Relaxed structures: P63/mmc Hf(0001) on R-3 La4Ti3O12(0001)

3 cells of Hf(0001) on 1 of La4Ti3O12(0001), with [01-10] along [1-210]; the film is strained by +0.7% and +0.7% in the plane and −0.2% along its normal. The learned potential PET-MAD placed the film on the substrate, for up to three pairs of terminations. DFT then relaxed up to 6 Å on each side of the interface, with the rest of the substrate held and the rest of the film rigid, and the same atoms of each slab alone.

The interface (Hf15La12O36Ti9), relaxed in r2SCAN+rVV10:
72
Lattice="5.5496 0 0 -2.7748 4.8061 0 0 0 50.4" pbc="T T F"
O 3.93 0.423 7.218
O 1.173 1.196 7.219
La 0 3.211 7.189
O 3.224 3.193 7.219
Ti 2.774 1.603 7.999
La 5.548 0.001 9.126
O -1.185 2.112 9.338
O 1.534 2.727 9.332
O -0.358 4.768 9.329
Ti 0 3.204 10.47
O 0.339 1.615 11.524
O -1.54 3.713 11.527
O 1.22 4.294 11.516
La 2.775 1.602 11.623
Ti 0 0 12.806
O 1.602 0.502 13.622
O 4.314 1.136 13.622
O 2.409 3.168 13.622
La 0 3.204 13.924
La 2.775 1.602 15.622
O 0.366 1.638 15.924
O -1.539 3.67 15.924
O 1.173 4.304 15.924
Ti 0 0 16.74
La 0 3.204 17.923
O 1.549 0.525 18.04
O 4.321 1.079 18.04
O 2.454 3.202 18.04
Ti 2.775 1.602 19.12
O 3.095 0.002 20.2
O 1.229 2.125 20.2
O 4.001 2.679 20.2
La 0 0 20.317
Ti 0 3.204 21.5
O -0.366 1.566 22.316
O 1.602 3.706 22.316
O -1.235 4.34 22.316
La 2.775 1.602 22.618
La 0 0 24.316
O 3.141 0.036 24.618
O 1.236 2.068 24.618
O 3.948 2.702 24.618
Ti 0 3.204 25.434
La 2.775 1.603 26.573
O -0.307 1.63 26.76
O 1.516 3.725 26.764
O -1.207 4.254 26.765
Ti 0.002 0.002 27.804
O 4.035 0.571 28.942
O 1.256 1.037 28.935
La 0.004 3.208 28.938
O 3.044 3.208 28.943
Ti 2.775 1.604 30.092
La 0.002 0 31.126
O 2.665 0.01 31.248
O 4.203 2.3 31.261
O 1.453 2.489 31.256
Hf -0.006 3.201 32.777
Hf 2.766 1.595 32.975
Hf -2.769 4.805 33.858
Hf 3.463 0.012 35.729
Hf 1.054 1.807 35.73
Hf 3.815 2.994 35.732
Hf 2.776 1.6 38.218
Hf 0.001 3.202 38.218
Hf -2.773 4.804 38.218
Hf 0.924 1.596 40.775
Hf 3.699 3.198 40.775
Hf 0.924 4.8 40.775
Hf 2.772 1.596 43.187
Hf -0.002 3.198 43.187
Hf 2.772 4.8 43.187

The strained slab of P63/mmc Hf(0001) alone (Hf15), relaxed in r2SCAN+rVV10:
15
Lattice="5.5496 0 0 -2.7748 4.8061 0 0 0 23.04" pbc="T T F"
Hf 0.015 0.004 6.619
Hf 2.789 1.607 6.617
Hf 0.015 3.209 6.617
Hf 3.715 0.006 8.971
Hf 0.941 1.608 8.97
Hf -1.834 3.209 8.971
Hf 2.786 1.599 11.518
Hf 0.011 3.201 11.518
Hf -2.764 4.803 11.518
Hf 0.934 1.594 14.075
Hf -1.841 3.196 14.075
Hf 0.934 4.798 14.075
Hf 2.782 1.594 16.487
Hf 0.007 3.196 16.487
Hf -2.768 4.798 16.487
